Relaxed structures from a DFT study of the reaction Sr-O + H2O → Sr-OH + H-O of one molecule with one Sr-O bond in amorphous SrTiO3

They can include metastable forms, forms that only their symmetry keeps from distorting, and reference structures, such as a clean host or a free molecule. Many lattices were held, and may come from another functional. Learned potentials proposed many of the starting structures, and made any amorphous part.

A cell of the film after the reaction (2 H, 64 O, 21 Sr and 21 Ti atoms), relaxed in r2SCAN+rVV10:
108
Lattice="11.9933 0.1967 -0.0699 0.2008 11.3358 -0.0047 -0.0698 -0.004 11.3715" pbc="T T T"
O 0.095 1.622 0.013
O 6.049 3.981 0.183
O 10.171 8.736 0.376
Ti 9.303 10.269 0.54
O 1.065 10.427 0.867
O 6.167 8.223 0.987
Ti 6.297 10.002 0.958
Ti 11.95 0.743 1.313
O 8.376 3.278 1.297
O 6.336 1.465 1.61
O 10.447 11.439 1.572
O 2.126 7.498 1.848
Sr 3.236 9.812 1.778
O 3.224 0.984 1.904
Ti 6.457 3.437 2.011
O 8.136 10.002 1.972
Sr 10.745 3.889 2.097
O 0.677 5.115 2.124
Sr 8.304 7.264 2.078
Sr 4.764 6.633 2.176
Sr 2.325 3.256 2.357
Sr 11.829 8.991 2.411
O 4.718 3.173 2.614
O 5.484 10.642 2.649
Ti 4.81 1.175 2.686
O 0.306 1.65 2.879
O 6.72 5.181 2.894
Sr 8.409 0.918 3.121
Ti 1.653 6.287 3.123
O 9.424 5.456 3.4
O 9.902 8.285 3.527
O 3.142 5.371 3.552
O 4.4 8.54 3.596
O 7.046 2.882 3.792
O 1.289 10.444 3.808
Ti 8.127 4.43 4.105
O 9.511 2.893 4.204
O 7.146 8.12 4.318
Ti 5.879 9.46 4.298
O 0.835 7.268 4.399
Ti 1.027 0.967 4.494
O 7.447 10.667 4.544
O 4.803 1.229 4.626
O 2.22 2.308 4.62
Ti 8.854 9.307 4.581
H 0.907 10.079 4.682
Sr 5.003 4.427 4.89
O 10.124 10.643 5.012
O 11.607 4.306 5.236
Sr 10.689 6.643 5.285
Sr 2.879 8.601 5.396
Ti 10.588 2.964 5.624
O 11.794 1.524 5.694
O 7.746 4.972 5.787
Ti 3.538 1.515 5.878
O 2.242 0.212 6.025
O 5.295 9.613 6.002
O 9.219 8.531 6.184
O 0.525 9.885 6.205
O 4.224 6.332 6.306
Sr 6.749 0.639 6.456
O 3.585 3.34 6.594
Sr 6.907 7.497 6.803
H 0.828 9.183 6.812
Ti 10.51 10.083 6.8
Sr 1.286 4.09 7.092
O 9.641 3.29 7.203
O 6.425 3.108 7.278
O 4.46 1.165 7.418
O 8.976 10.881 7.51
Ti 0.923 0.338 7.59
O 11.599 6.06 7.571
O 2.26 7.943 7.602
Ti 7.999 4.095 7.721
O 11.281 8.731 7.892
Ti 4.755 3.056 8.027
Ti 3.673 6.592 7.961
O 11.414 11.459 8.009
O 1.009 2.011 8.295
O 7.929 5.711 8.381
Ti 0.71 7.07 8.352
O 4.913 7.762 8.538
Sr 4.455 10.148 8.563
O 2.086 5.72 8.744
O 6.664 11.187 8.705
O 4.632 4.834 8.794
O 2.04 10.834 8.895
O 7.957 8.531 8.99
Ti 8.18 10.303 9.105
Sr 10.473 2.1 9.357
O 8.091 3.21 9.483
Sr 9.835 6.975 9.571
O 4.495 2.444 9.729
Sr 11.953 9.975 9.952
O 0.275 7.355 10.082
Sr 6.305 6.955 10.247
O 9.673 11.111 10.197
Sr 2.398 1.361 10.516
Sr 6.528 1.486 10.566
Ti 4.338 4.309 10.685
O 10.253 4.241 10.908
O 7.507 10.447 11.016
Ti 8.499 4.243 11.077
O 4.133 6.026 11.219
O 2.774 3.682 11.346
Sr 1.625 5.874 11.282
O 8.238 6.009 11.31
O 4.817 10.536 11.281

A cell of the film with the gas or its products, at a minimum along the reaction's path (2 H, 64 O, 21 Sr and 21 Ti atoms), relaxed in r2SCAN+rVV10:
108
Lattice="11.9933 0.1967 -0.0699 0.2008 11.3358 -0.0047 -0.0698 -0.004 11.3715" pbc="T T T"
O 8.217 6.048 -0.021
O 11.97 1.978 0.126
O 5.036 10.635 0.093
O 6.174 3.915 0.166
O 10.238 8.701 0.431
Ti 9.294 10.182 0.562
O 1.233 10.631 0.763
O 8.454 3.358 1.239
Ti 6.36 10.044 1.188
O 6.097 8.306 1.391
Ti 0.012 0.588 1.505
Sr 10.881 3.938 1.575
O 0.714 5.392 1.563
O 10.559 11.335 1.573
O 6.405 1.488 1.69
O 3.324 1.14 1.85
O 2.245 7.607 1.912
Sr 3.269 9.922 1.88
Ti 6.559 3.502 2.026
O 8.181 10.151 2.055
Sr 8.318 7.17 2.175
Sr 2.285 3.361 2.35
Sr 4.705 6.671 2.451
Sr 11.812 9.128 2.486
O 4.792 3.296 2.609
Ti 4.852 1.302 2.739
O 5.47 10.743 2.843
O 0.177 1.795 2.944
O 6.865 5.198 2.931
Ti 1.51 6.29 3.001
Sr 8.546 0.97 3.167
O 9.653 5.425 3.39
O 9.85 8.345 3.55
H 11.163 5.138 3.609
O 2.964 5.378 3.558
O 1.352 10.666 3.605
O 7.176 2.906 3.796
O 4.305 8.648 3.839
O 0.149 4.686 3.852
Ti 8.318 4.391 4.141
O 0.737 7.41 4.24
O 9.649 2.909 4.301
Ti 0.942 0.927 4.439
O 7.148 8.187 4.44
Ti 5.8 9.54 4.42
O 2.263 2.16 4.531
Ti 8.761 9.302 4.603
O 7.531 10.739 4.615
O 4.824 1.431 4.706
H 0.055 4.297 4.778
Sr 5.082 4.238 4.951
O 10.249 10.678 5.006
Sr 2.369 8.974 5.282
Sr 10.805 6.814 5.427
O 11.8 1.463 5.814
O 7.935 4.92 5.812
Ti 3.467 1.485 5.909
Ti 10.495 2.781 5.868
O 11.378 4.273 6.025
O 5.307 9.935 6.068
O 2.132 0.147 6.173
O 9.287 8.606 6.231
O 4.7 6.193 6.336
Sr 6.731 0.635 6.557
O 3.394 3.273 6.665
Ti 10.495 10.141 6.694
Sr 7.071 7.293 6.868
O 11.99 9 6.951
O 6.255 3.178 7.181
O 9.315 2.788 7.284
O 2.707 8.113 7.449
O 4.414 1.158 7.466
Sr 1.253 4.2 7.543
O 9 10.857 7.573
Ti 0.924 0.499 7.738
O 11.711 6.38 7.676
Ti 7.887 3.927 7.795
Ti 3.929 6.662 7.853
O 11.457 11.396 8.002
Ti 4.646 3.038 8.069
Ti 0.939 7.43 8.149
Sr 4.315 10.075 8.336
O 8.034 5.529 8.487
O 5.176 7.757 8.535
O 0.866 2.088 8.565
O 2.229 6.04 8.667
O 4.553 4.812 8.825
O 6.628 10.964 8.771
O 8.281 8.408 8.92
O 2.035 10.95 9.015
Ti 8.204 10.184 9.124
Sr 10.295 2.024 9.462
O 7.843 3.031 9.491
Sr 10.012 6.741 9.688
O 4.471 2.443 9.781
O 0.411 7.755 9.837
Sr 11.952 10.186 10.075
O 9.545 11.149 10.289
Sr 6.431 7.468 10.474
Sr 6.365 1.292 10.624
O 10.023 4.289 10.592
Sr 2.383 1.43 10.68
Ti 4.443 4.406 10.716
Ti 8.251 4.275 10.984
O 7.518 9.912 11.046
Sr 1.925 6.307 11.155
O 2.83 3.885 11.322
O 4.415 6.114 11.317

A cell of the film with the gas or its products, at a minimum along the reaction's path (2 H, 64 O, 21 Sr and 21 Ti atoms), relaxed in r2SCAN+rVV10:
108
Lattice="11.9933 0.1967 -0.0699 0.2008 11.3358 -0.0047 -0.0698 -0.004 11.3715" pbc="T T T"
O 11.932 2.059 0.105
O 6.14 3.939 0.141
O 5.026 10.642 0.072
O 10.26 8.765 0.453
Ti 9.306 10.239 0.545
O 1.216 10.731 0.746
O 8.431 3.385 1.212
Ti 6.369 10.093 1.17
Ti 11.977 0.882 1.405
O 6.139 8.347 1.358
O 6.395 1.479 1.642
O 10.53 11.423 1.573
Sr 10.782 3.996 1.804
O 2.248 7.655 1.764
O 3.329 1.154 1.857
O 0.72 5.313 1.919
Sr 3.258 9.968 1.851
Ti 6.568 3.504 1.984
O 8.189 10.165 2.037
Sr 8.333 7.197 2.121
Sr 2.36 3.395 2.304
Sr 4.824 6.69 2.397
O 4.793 3.301 2.585
Sr 11.739 9.269 2.588
Ti 4.861 1.325 2.732
O 5.482 10.759 2.842
O 0.219 1.886 2.928
O 6.845 5.198 2.89
Ti 1.658 6.463 2.98
Sr 8.5 0.942 3.178
O 9.554 5.47 3.387
O 9.832 8.319 3.542
O 3.108 5.485 3.553
O 1.361 10.723 3.625
O 7.15 2.892 3.75
O 4.297 8.645 3.782
Ti 8.285 4.399 4.109
O 9.65 2.931 4.178
O 0.805 7.48 4.209
Ti 0.95 0.99 4.437
Ti 5.784 9.542 4.406
O 2.263 2.251 4.529
O 7.128 8.167 4.463
Ti 8.763 9.239 4.641
O 4.819 1.471 4.701
H 2.133 5.058 4.738
O 7.538 10.696 4.652
H 1.384 3.731 4.906
Sr 5.15 4.232 4.951
O 10.288 10.635 4.981
O 1.248 4.701 5.065
Sr 10.867 6.62 5.271
Sr 2.441 9.068 5.326
O 11.825 1.59 5.799
Ti 10.35 2.746 5.834
O 7.808 4.871 5.781
Ti 3.477 1.51 5.924
O 5.186 9.973 6.009
O 2.117 0.208 6.146
O 9.373 8.519 6.223
O 10.934 4.286 6.26
O 4.676 6.167 6.335
Sr 6.773 0.682 6.555
O 3.337 3.284 6.695
Ti 10.53 10.103 6.678
Sr 7.084 7.232 6.865
O 12.078 9.088 6.991
O 9.03 2.501 7.131
O 6.19 3.202 7.204
O 4.416 1.173 7.463
Sr 1.069 4.221 7.521
O 2.72 8.111 7.457
O 9.002 10.769 7.534
O 11.685 6.465 7.613
Ti 0.897 0.532 7.722
Ti 7.862 3.883 7.727
Ti 3.916 6.647 7.849
O 11.427 11.444 7.969
Ti 4.581 3.07 8.083
Ti 0.947 7.446 8.14
Sr 4.325 10.083 8.345
O 8.123 5.484 8.409
O 5.18 7.751 8.501
O 0.831 2.094 8.592
O 2.196 6.015 8.653
O 6.638 10.988 8.736
O 4.555 4.84 8.848
O 8.23 8.405 8.924
O 2.027 10.966 8.978
Ti 8.203 10.187 9.103
Sr 10.282 2.049 9.427
O 7.88 3.05 9.479
Sr 9.984 6.762 9.587
O 4.412 2.461 9.787
O 0.397 7.738 9.838
Sr 11.966 10.186 10.051
O 9.575 11.156 10.244
Sr 6.396 7.497 10.457
Sr 6.346 1.323 10.579
O 10.063 4.343 10.625
Sr 2.328 1.448 10.655
Ti 4.414 4.429 10.72
Ti 8.291 4.303 10.945
O 7.522 9.993 11.028
Sr 1.813 6.211 11.145
O 2.778 3.904 11.316
O 4.342 6.136 11.311
O 8.124 6.073 11.291

A cell of the film after the reaction (2 H, 64 O, 21 Sr and 21 Ti atoms), relaxed in r2SCAN+rVV10:
108
Lattice="11.9933 0.1967 -0.0699 0.2008 11.3358 -0.0047 -0.0698 -0.004 11.3715" pbc="T T T"
O 8.229 6.039 -0.006
O 5.042 10.65 0.09
O 12.007 1.946 0.161
O 6.189 3.903 0.178
O 10.226 8.685 0.41
Ti 9.303 10.177 0.556
O 1.249 10.593 0.762
Ti 6.364 10.043 1.177
O 8.47 3.357 1.294
O 6.088 8.307 1.379
Ti 0.042 0.549 1.54
O 0.74 5.402 1.502
Sr 10.95 3.936 1.626
O 10.582 11.304 1.571
O 6.415 1.498 1.695
O 3.322 1.128 1.862
O 2.255 7.584 1.933
Sr 3.279 9.903 1.881
Ti 6.538 3.482 1.996
O 8.183 10.155 2.045
Sr 8.3 7.206 2.172
Sr 2.271 3.355 2.35
Sr 11.863 9.07 2.423
Sr 4.679 6.683 2.451
O 4.789 3.287 2.606
Ti 4.849 1.29 2.749
O 5.486 10.743 2.834
O 6.883 5.173 2.936
O 0.15 1.793 2.965
Ti 1.487 6.223 3.029
Sr 8.568 0.977 3.159
O 9.618 5.47 3.385
O 9.877 8.36 3.529
H 10.591 5.26 3.569
O 2.987 5.359 3.561
O 1.323 10.686 3.57
O 0.169 4.732 3.765
O 4.324 8.662 3.848
O 7.124 2.869 3.856
Ti 8.215 4.32 4.169
O 0.778 7.426 4.242
O 9.631 2.958 4.281
Ti 0.927 0.937 4.445
O 7.174 8.188 4.424
Ti 5.827 9.541 4.421
O 2.267 2.146 4.519
Ti 8.793 9.309 4.594
O 7.552 10.743 4.604
O 4.81 1.402 4.708
H 0.124 4.35 4.663
Sr 5.009 4.244 4.95
O 10.262 10.699 5.015
Sr 2.368 8.98 5.274
Sr 10.884 6.842 5.431
O 11.808 1.533 5.831
O 7.839 4.871 5.812
Ti 3.455 1.472 5.909
Ti 10.486 2.836 5.861
O 11.309 4.341 6.044
O 5.354 9.916 6.081
O 2.113 0.141 6.164
O 9.309 8.608 6.218
O 4.696 6.198 6.329
Sr 6.733 0.63 6.552
O 3.381 3.259 6.665
Ti 10.505 10.145 6.696
Sr 7.076 7.296 6.86
O 12.005 9.005 6.946
O 6.251 3.143 7.223
O 9.304 2.786 7.285
O 2.722 8.123 7.448
O 4.395 1.14 7.468
Sr 1.231 4.206 7.517
O 9.007 10.853 7.574
Ti 0.928 0.515 7.741
O 11.715 6.4 7.7
Ti 7.883 3.91 7.826
Ti 3.93 6.662 7.848
O 11.463 11.407 7.997
Ti 4.633 3.018 8.077
Ti 0.955 7.444 8.158
Sr 4.323 10.066 8.339
O 8.063 5.528 8.464
O 5.185 7.746 8.537
O 0.872 2.101 8.579
O 2.233 6.037 8.651
O 4.543 4.797 8.823
O 6.636 10.961 8.768
O 8.291 8.403 8.915
O 2.04 10.958 9.011
Ti 8.211 10.179 9.12
Sr 10.321 2.036 9.473
O 7.87 3.039 9.528
Sr 10.032 6.739 9.699
O 4.486 2.43 9.793
O 0.439 7.778 9.844
Sr 11.957 10.203 10.073
O 9.544 11.156 10.29
Sr 6.448 7.453 10.467
Sr 6.384 1.281 10.618
O 10.053 4.281 10.628
Sr 2.393 1.419 10.691
Ti 4.447 4.397 10.713
Ti 8.292 4.264 11.03
O 7.522 9.903 11.04
Sr 1.955 6.331 11.159
O 2.844 3.88 11.321
O 4.444 6.101 11.317

A cell of the film after the gas was taken out (63 O, 21 Sr and 21 Ti atoms), relaxed in r2SCAN+rVV10:
105
Lattice="11.9933 0.1967 -0.0699 0.2008 11.3358 -0.0047 -0.0698 -0.004 11.3715" pbc="T T T"
O 2.897 3.857 -0.011
O 8.206 6.045 -0.016
O 5.015 10.64 0.054
O 0.034 1.773 0.154
O 6.153 3.93 0.173
O 10.252 8.741 0.454
Ti 9.315 10.225 0.562
O 1.144 10.565 0.797
Ti 6.35 10.066 1.146
O 8.414 3.328 1.292
O 6.094 8.318 1.324
Ti 11.986 0.807 1.399
O 10.514 11.412 1.592
O 6.371 1.454 1.663
O 2.235 7.555 1.845
Sr 3.245 9.9 1.849
O 3.292 1.091 1.858
Ti 6.52 3.472 2.027
Sr 10.758 3.959 1.968
O 0.696 5.228 2.021
O 8.174 10.138 2.041
Sr 8.282 7.21 2.157
Sr 2.315 3.329 2.386
Sr 4.745 6.653 2.358
O 4.756 3.242 2.611
Sr 11.791 9.183 2.571
Ti 4.83 1.264 2.731
O 5.458 10.706 2.822
O 0.205 1.789 2.947
O 6.768 5.187 2.924
Ti 1.646 6.363 3.088
Sr 8.491 0.955 3.181
O 9.469 5.473 3.425
O 9.839 8.318 3.546
O 3.059 5.38 3.626
O 1.393 10.635 3.671
O 7.101 2.889 3.797
O 4.294 8.6 3.79
Ti 8.203 4.417 4.149
O 9.574 2.934 4.25
O 0.788 7.382 4.326
O 7.129 8.161 4.424
Ti 5.782 9.502 4.394
Ti 0.965 0.918 4.455
O 2.283 2.16 4.556
Ti 8.767 9.277 4.618
O 7.515 10.697 4.624
O 4.827 1.357 4.704
Sr 5.046 4.283 4.937
O 10.289 10.614 4.995
Sr 10.748 6.703 5.304
O 11.649 4.364 5.385
Sr 2.474 8.994 5.36
Ti 10.638 2.99 5.692
O 11.792 1.537 5.783
O 7.821 4.942 5.833
Ti 3.492 1.473 5.915
O 5.234 9.872 6.044
O 2.122 0.157 6.184
O 9.271 8.58 6.234
O 4.616 6.211 6.362
Sr 6.69 0.598 6.542
O 3.493 3.275 6.633
Ti 10.488 10.137 6.716
Sr 7.016 7.321 6.861
O 11.924 8.997 7.135
Sr 1.286 4.202 7.24
O 6.359 3.104 7.265
O 9.649 3.236 7.273
O 4.412 1.143 7.484
O 2.636 8.076 7.531
O 8.99 10.879 7.546
O 11.677 6.289 7.58
Ti 0.928 0.546 7.731
Ti 7.99 4.004 7.771
Ti 3.886 6.638 7.904
O 11.456 11.459 7.977
Ti 4.71 3.033 8.069
Ti 0.885 7.326 8.165
Sr 4.315 10.083 8.408
O 0.919 2.169 8.486
O 8.014 5.595 8.478
O 5.142 7.762 8.543
O 2.183 5.927 8.66
O 4.586 4.805 8.823
O 6.632 10.978 8.761
O 8.267 8.434 8.933
O 2.024 10.992 9.023
Ti 8.215 10.209 9.124
Sr 10.399 2.123 9.448
O 7.998 3.082 9.495
Sr 9.976 6.743 9.664
O 4.504 2.451 9.786
O 0.346 7.61 9.867
Sr 11.971 10.116 10.002
O 9.591 11.153 10.26
Sr 6.425 7.431 10.441
Sr 6.437 1.334 10.596
Sr 2.408 1.454 10.663
Ti 4.435 4.395 10.712
O 10.101 4.339 10.771
Ti 8.327 4.269 11.042
O 7.527 10.002 11.032
Sr 1.776 6.106 11.193
O 4.327 6.113 11.272
